Relaxed structures from a DFT study of the surface groups on chlorinated α-Al2O3(0001), with 5.1 terminal Cl and 5.1 bridging OH per nm²

They can include metastable forms, forms that only their symmetry keeps from distorting, and reference structures, such as a clean host or a free molecule. Many lattices were held, and may come from another functional. Learned potentials proposed many of the starting structures, and made any amorphous part.

A slab (56 Al, 14 Cl, 14 H and 84 O atoms), relaxed in r2SCAN+rVV10 with the first 49 atoms held:
168
Lattice="12.5758 0 0 -6.2879 10.891 0 0 0 22" pbc="T T F"
Cl 7.958 1.451 4.75
Cl 3.473 2.996 4.75
Cl -1.035 4.543 4.75
Cl 7.07 6.114 4.75
Cl 2.557 7.667 4.75
Cl -1.926 9.218 4.75
Cl 6.163 10.778 4.75
H 1.761 1.189 6.583
H 9.84 2.751 6.579
H 5.354 4.301 6.583
H 0.86 5.86 6.581
H -3.632 7.416 6.581
H 4.453 8.972 6.581
H -0.038 10.528 6.582
Al 7.937 1.525 6.837
Al 3.446 3.079 6.837
Al -1.046 4.635 6.837
Al 7.04 6.192 6.837
Al 2.547 7.748 6.837
Al -1.944 9.303 6.837
Al 6.141 10.86 6.837
O 1.212 1.088 7.381
O 9.296 2.645 7.381
O 4.805 4.2 7.381
O 0.312 5.756 7.379
O -4.177 7.312 7.381
O 3.905 8.868 7.379
O -0.585 10.424 7.38
O 5.598 6.847 7.55
O 10.987 0.624 7.55
O 3.785 1.535 7.579
O 6.496 2.179 7.551
O -0.706 3.09 7.578
O 2.005 3.735 7.55
O 7.377 4.647 7.578
O -2.487 5.291 7.551
O 2.886 6.202 7.577
O -1.605 7.758 7.578
O 1.106 8.403 7.551
O 6.479 9.314 7.578
O -3.385 9.959 7.551
O 1.988 10.87 7.577
Al 5.338 1.126 8.391
Al 0.847 2.682 8.39
Al 8.931 4.238 8.391
Al 4.44 5.794 8.389
Al -0.051 7.349 8.39
Al -4.543 8.906 8.39
Al 3.542 10.462 8.39
Al 2.734 0.52 8.735
Al 10.819 2.076 8.734
Al 6.327 3.632 8.735
Al 1.836 5.187 8.734
Al -2.656 6.744 8.734
Al 5.429 8.299 8.734
Al 0.938 9.856 8.735
O 4.308 0.079 9.628
O -0.183 1.635 9.628
O 7.901 3.191 9.628
O 3.41 4.747 9.628
O -1.081 6.303 9.628
O 7.003 7.859 9.628
O 2.512 9.415 9.628
O 6.745 0.546 9.661
O 9.61 0.964 9.671
O 2.254 2.102 9.661
O 5.119 2.52 9.672
O 10.338 3.658 9.66
O 0.628 4.076 9.671
O 5.847 5.214 9.66
O 8.712 5.632 9.672
O 1.356 6.769 9.66
O 4.22 7.188 9.671
O -3.136 8.326 9.661
O -0.271 8.743 9.672
O 4.949 9.881 9.66
O -4.762 10.299 9.672
Al 12.562 0.004 10.485
Al 8.071 1.56 10.485
Al 3.579 3.116 10.485
Al -0.912 4.671 10.485
Al 7.172 6.227 10.485
Al 2.681 7.783 10.485
Al -1.81 9.339 10.485
Al 5.407 1.03 10.991
Al 0.916 2.586 10.99
Al 9 4.142 10.991
Al 4.508 5.698 10.99
Al 0.017 7.254 10.99
Al -4.474 8.809 10.991
Al 3.61 10.365 10.99
O 8.358 0.069 11.804
O 11.224 0.488 11.815
O 1.086 0.955 11.849
O 3.867 1.625 11.805
O 6.732 2.044 11.816
O 9.171 2.511 11.849
O -0.624 3.181 11.803
O 2.241 3.6 11.816
O 4.679 4.067 11.849
O 7.46 4.737 11.804
O -2.25 5.156 11.815
O 0.188 5.622 11.849
O 2.969 6.292 11.803
O 5.834 6.712 11.815
O 8.272 7.178 11.849
O -1.523 7.848 11.804
O 1.343 8.267 11.815
O 3.781 8.734 11.849
O 6.562 9.404 11.803
O -3.149 9.824 11.816
O -0.71 10.29 11.849
Al 2.659 0.513 12.748
Al 10.744 2.069 12.747
Al 6.252 3.625 12.747
Al 1.761 5.181 12.748
Al -2.731 6.737 12.747
Al 5.354 8.293 12.747
Al 0.863 9.848 12.747
Al 8.139 1.465 13.081
Al 3.648 3.02 13.081
Al -0.844 4.576 13.08
Al 7.241 6.133 13.08
Al 2.75 7.688 13.08
Al -1.742 9.244 13.081
Al -6.233 10.799 13.08
O 6.982 0.412 13.928
O 9.691 1.052 13.9
O 2.491 1.968 13.928
O 5.2 2.608 13.901
O -2 3.524 13.927
O 0.708 4.163 13.9
O 6.084 5.08 13.927
O 8.793 5.72 13.9
O 1.593 6.635 13.927
O 4.301 7.276 13.9
O -2.899 8.192 13.927
O -0.19 8.831 13.9
O 5.186 9.747 13.927
O -4.681 10.387 13.901
O -0.313 1.5 14.097
O 7.772 3.056 14.097
O 3.28 4.611 14.097
O -1.211 6.167 14.097
O 6.874 7.723 14.097
O 2.382 9.278 14.097
O -2.109 10.835 14.098
Al 5.538 1.062 14.64
Al 1.046 2.619 14.64
Al 9.13 4.174 14.638
Al 4.639 5.73 14.639
Al 0.148 7.285 14.639
Al -4.343 8.842 14.641
Al 3.741 10.397 14.639
H 11.718 1.392 14.898
H 7.227 2.948 14.898
H 2.737 4.503 14.899
H -1.755 6.059 14.898
H 6.329 7.615 14.898
H 1.839 9.17 14.899
H -2.653 10.727 14.899
Cl 5.518 1.138 16.725
Cl 1.027 2.696 16.725
Cl 9.112 4.246 16.723
Cl 4.622 5.802 16.724
Cl 0.129 7.363 16.724
Cl -4.362 8.916 16.726
Cl 3.723 10.471 16.724

A slab (56 Al, 14 Cl, 14 H and 84 O atoms), relaxed in rev-vdW-DF2 with the first 49 atoms held:
168
Lattice="12.5758 0 0 -6.2879 10.891 0 0 0 22" pbc="T T F"
Cl 7.958 1.451 4.75
Cl 3.473 2.996 4.75
Cl -1.035 4.543 4.75
Cl 7.07 6.114 4.75
Cl 2.557 7.667 4.75
Cl -1.926 9.218 4.75
Cl 6.163 10.778 4.75
H 1.761 1.189 6.583
H 9.84 2.751 6.579
H 5.354 4.301 6.583
H 0.86 5.86 6.581
H -3.632 7.416 6.581
H 4.453 8.972 6.581
H -0.038 10.528 6.582
Al 7.937 1.525 6.837
Al 3.446 3.079 6.837
Al -1.046 4.635 6.837
Al 7.04 6.192 6.837
Al 2.547 7.748 6.837
Al -1.944 9.303 6.837
Al 6.141 10.86 6.837
O 1.212 1.088 7.381
O 9.296 2.645 7.381
O 4.805 4.2 7.381
O 0.312 5.756 7.379
O -4.177 7.312 7.381
O 3.905 8.868 7.379
O -0.585 10.424 7.38
O 5.598 6.847 7.55
O 10.987 0.624 7.55
O 3.785 1.535 7.579
O 6.496 2.179 7.551
O -0.706 3.09 7.578
O 2.005 3.735 7.55
O 7.377 4.647 7.578
O -2.487 5.291 7.551
O 2.886 6.202 7.577
O -1.605 7.758 7.578
O 1.106 8.403 7.551
O 6.479 9.314 7.578
O -3.385 9.959 7.551
O 1.988 10.87 7.577
Al 5.338 1.126 8.391
Al 0.847 2.682 8.39
Al 8.931 4.238 8.391
Al 4.44 5.794 8.389
Al -0.051 7.349 8.39
Al -4.543 8.906 8.39
Al 3.542 10.462 8.39
Al 2.734 0.521 8.755
Al 10.818 2.077 8.754
Al 6.327 3.633 8.755
Al 1.836 5.189 8.755
Al -2.656 6.745 8.755
Al 5.428 8.301 8.754
Al 0.937 9.856 8.755
O 3.41 4.747 9.65
O 4.308 0.079 9.651
O 6.748 0.546 9.683
O 9.611 0.965 9.694
O -0.183 1.635 9.65
O 2.256 2.102 9.684
O 5.12 2.521 9.695
O 7.901 3.191 9.651
O 10.341 3.658 9.683
O 0.629 4.077 9.695
O 5.849 5.214 9.683
O 8.713 5.632 9.695
O -1.082 6.303 9.651
O 1.358 6.77 9.683
O 4.222 7.188 9.694
O 7.003 7.859 9.65
O -3.134 8.325 9.684
O -0.27 8.744 9.695
O 2.512 9.415 9.65
O 4.951 9.881 9.683
O -4.761 10.3 9.695
Al 12.563 0.004 10.52
Al 8.072 1.56 10.519
Al 3.581 3.115 10.52
Al -0.911 4.671 10.519
Al 7.173 6.227 10.52
Al 2.682 7.783 10.519
Al -1.809 9.338 10.52
Al 5.407 1.032 11.025
Al 0.915 2.587 11.025
Al 8.999 4.143 11.025
Al 4.508 5.699 11.024
Al 0.017 7.255 11.025
Al -4.475 8.81 11.025
Al 3.61 10.367 11.025
O 8.357 0.07 11.849
O 3.865 1.626 11.85
O -0.626 3.181 11.849
O 7.458 4.737 11.85
O 2.967 6.293 11.849
O -1.524 7.849 11.849
O 6.56 9.405 11.85
O 11.222 0.49 11.862
O 1.086 0.956 11.896
O 6.731 2.046 11.862
O 9.171 2.512 11.896
O 2.239 3.602 11.862
O 4.679 4.068 11.896
O -2.252 5.158 11.862
O 0.188 5.624 11.896
O 5.832 6.713 11.862
O 8.272 7.179 11.896
O 1.341 8.27 11.862
O 3.781 8.735 11.896
O -3.15 9.825 11.862
O -0.71 10.291 11.896
Al 2.66 0.514 12.801
Al 10.745 2.069 12.801
Al 6.253 3.626 12.801
Al 1.761 5.181 12.801
Al -2.729 6.737 12.802
Al 5.355 8.293 12.801
Al 0.864 9.849 12.801
Al 8.137 1.468 13.142
Al 3.645 3.024 13.142
Al -0.846 4.579 13.142
Al 7.239 6.135 13.142
Al 2.747 7.691 13.142
Al -1.744 9.247 13.142
Al -6.235 10.802 13.142
O 6.982 0.41 13.999
O 9.692 1.054 13.972
O 2.491 1.965 13.999
O 5.201 2.61 13.972
O -2 3.521 13.999
O 0.71 4.166 13.972
O 6.084 5.077 13.999
O 8.794 5.721 13.973
O 1.593 6.633 13.999
O 4.302 7.278 13.972
O -2.898 8.189 13.999
O -0.189 8.833 13.972
O 5.186 9.745 14
O -4.68 10.389 13.972
O -0.317 1.502 14.177
O 7.768 3.058 14.177
O 3.276 4.614 14.178
O -1.215 6.169 14.177
O 6.87 7.725 14.177
O 2.378 9.281 14.176
O -2.113 10.837 14.177
Al 5.539 1.064 14.734
Al 1.048 2.62 14.734
Al 9.133 4.175 14.735
Al 4.641 5.732 14.735
Al 0.15 7.287 14.734
Al -4.341 8.843 14.734
Al 3.742 10.399 14.734
H 11.687 1.397 14.972
H 7.197 2.952 14.973
H 2.705 4.508 14.973
H -1.786 6.064 14.973
H 6.299 7.619 14.973
H 1.807 9.175 14.972
H -2.684 10.731 14.973
Cl 5.538 1.158 16.831
Cl 1.048 2.715 16.831
Cl 9.134 4.267 16.832
Cl 4.641 5.826 16.832
Cl 0.15 7.383 16.832
Cl -4.343 8.936 16.831
Cl 3.737 10.492 16.832

A slab (56 Al, 14 Cl, 14 H and 84 O atoms), relaxed in PBEsol with the first 49 atoms held:
168
Lattice="12.5758 0 0 -6.2879 10.891 0 0 0 22" pbc="T T F"
Cl 7.958 1.451 4.75
Cl 3.473 2.996 4.75
Cl -1.035 4.543 4.75
Cl 7.07 6.114 4.75
Cl 2.557 7.667 4.75
Cl -1.926 9.218 4.75
Cl 6.163 10.778 4.75
H 1.761 1.189 6.583
H 9.84 2.751 6.579
H 5.354 4.301 6.583
H 0.86 5.86 6.581
H -3.632 7.416 6.581
H 4.453 8.972 6.581
H -0.038 10.528 6.582
Al 7.937 1.525 6.837
Al 3.446 3.079 6.837
Al -1.046 4.635 6.837
Al 7.04 6.192 6.837
Al 2.547 7.748 6.837
Al -1.944 9.303 6.837
Al 6.141 10.86 6.837
O 1.212 1.088 7.381
O 9.296 2.645 7.381
O 4.805 4.2 7.381
O 0.312 5.756 7.379
O -4.177 7.312 7.381
O 3.905 8.868 7.379
O -0.585 10.424 7.38
O 5.598 6.847 7.55
O 10.987 0.624 7.55
O 3.785 1.535 7.579
O 6.496 2.179 7.551
O -0.706 3.09 7.578
O 2.005 3.735 7.55
O 7.377 4.647 7.578
O -2.487 5.291 7.551
O 2.886 6.202 7.577
O -1.605 7.758 7.578
O 1.106 8.403 7.551
O 6.479 9.314 7.578
O -3.385 9.959 7.551
O 1.988 10.87 7.577
Al 5.338 1.126 8.391
Al 0.847 2.682 8.39
Al 8.931 4.238 8.391
Al 4.44 5.794 8.389
Al -0.051 7.349 8.39
Al -4.543 8.906 8.39
Al 3.542 10.462 8.39
Al 2.733 0.521 8.747
Al 10.817 2.077 8.745
Al 6.326 3.633 8.747
Al 1.835 5.189 8.746
Al -2.657 6.745 8.746
Al 5.427 8.3 8.746
Al 0.936 9.856 8.746
O 4.308 0.08 9.64
O -0.183 1.636 9.639
O 7.901 3.192 9.64
O 3.41 4.747 9.639
O -1.081 6.304 9.64
O 7.003 7.859 9.64
O 2.512 9.416 9.639
O 6.744 0.545 9.673
O 9.611 0.964 9.685
O 2.253 2.101 9.673
O 5.12 2.52 9.686
O 10.338 3.657 9.673
O 0.629 4.076 9.685
O 5.846 5.213 9.673
O 8.713 5.632 9.686
O 1.355 6.769 9.672
O 4.221 7.188 9.685
O -3.137 8.325 9.673
O -0.269 8.743 9.686
O 4.948 9.881 9.672
O -4.761 10.299 9.686
Al 12.562 0.003 10.503
Al 8.07 1.559 10.504
Al 3.579 3.115 10.503
Al -0.912 4.671 10.503
Al 7.172 6.227 10.504
Al 2.68 7.783 10.503
Al -1.811 9.338 10.504
Al 5.405 1.031 11.009
Al 0.914 2.587 11.009
Al 8.998 4.143 11.009
Al 4.506 5.698 11.009
Al 0.015 7.254 11.009
Al -4.476 8.81 11.009
Al 3.609 10.366 11.009
O 8.356 0.071 11.828
O 11.222 0.489 11.84
O 3.864 1.626 11.828
O 6.731 2.045 11.841
O -0.627 3.182 11.827
O 2.239 3.6 11.841
O 7.457 4.738 11.828
O -2.252 5.157 11.841
O 2.965 6.294 11.827
O 5.832 6.712 11.841
O -1.526 7.85 11.828
O 1.341 8.268 11.84
O 6.559 9.405 11.828
O -3.15 9.824 11.841
O 1.084 0.954 11.875
O 9.168 2.51 11.874
O 4.677 4.066 11.874
O 0.185 5.622 11.874
O 8.27 7.178 11.875
O 3.779 8.733 11.874
O -0.713 10.29 11.875
Al 2.659 0.513 12.776
Al 10.744 2.069 12.775
Al 6.252 3.625 12.776
Al 1.761 5.181 12.776
Al -2.731 6.737 12.776
Al 5.354 8.292 12.776
Al 0.863 9.848 12.776
Al 8.135 1.467 13.114
Al 3.643 3.022 13.114
Al -0.848 4.579 13.114
Al 7.237 6.135 13.114
Al 2.745 7.69 13.113
Al -1.746 9.246 13.114
Al -6.237 10.802 13.114
O 9.692 1.056 13.942
O 5.2 2.613 13.942
O 0.708 4.168 13.942
O 8.793 5.724 13.942
O 4.302 7.28 13.943
O -0.189 8.836 13.942
O -4.681 10.391 13.942
O 6.983 0.407 13.97
O 2.491 1.963 13.97
O -2 3.518 13.969
O 6.085 5.075 13.97
O 1.593 6.63 13.97
O -2.898 8.186 13.97
O 5.186 9.742 13.97
O -0.322 1.501 14.139
O 7.763 3.057 14.14
O 3.271 4.612 14.14
O -1.22 6.168 14.14
O 6.864 7.724 14.14
O 2.373 9.28 14.139
O -2.118 10.836 14.14
Al 5.535 1.062 14.688
Al 1.043 2.617 14.688
Al 9.128 4.173 14.687
Al 4.636 5.729 14.688
Al 0.145 7.285 14.688
Al -4.346 8.84 14.688
Al 3.738 10.396 14.688
H 11.678 1.396 14.933
H 7.188 2.953 14.935
H 2.697 4.507 14.935
H -1.795 6.064 14.935
H 6.29 7.62 14.934
H 1.799 9.175 14.934
H -2.693 10.731 14.935
Cl 5.528 1.152 16.778
Cl 1.037 2.708 16.778
Cl 9.123 4.264 16.778
Cl 4.626 5.815 16.78
Cl 0.14 7.376 16.779
Cl -4.354 8.928 16.779
Cl 3.728 10.484 16.779
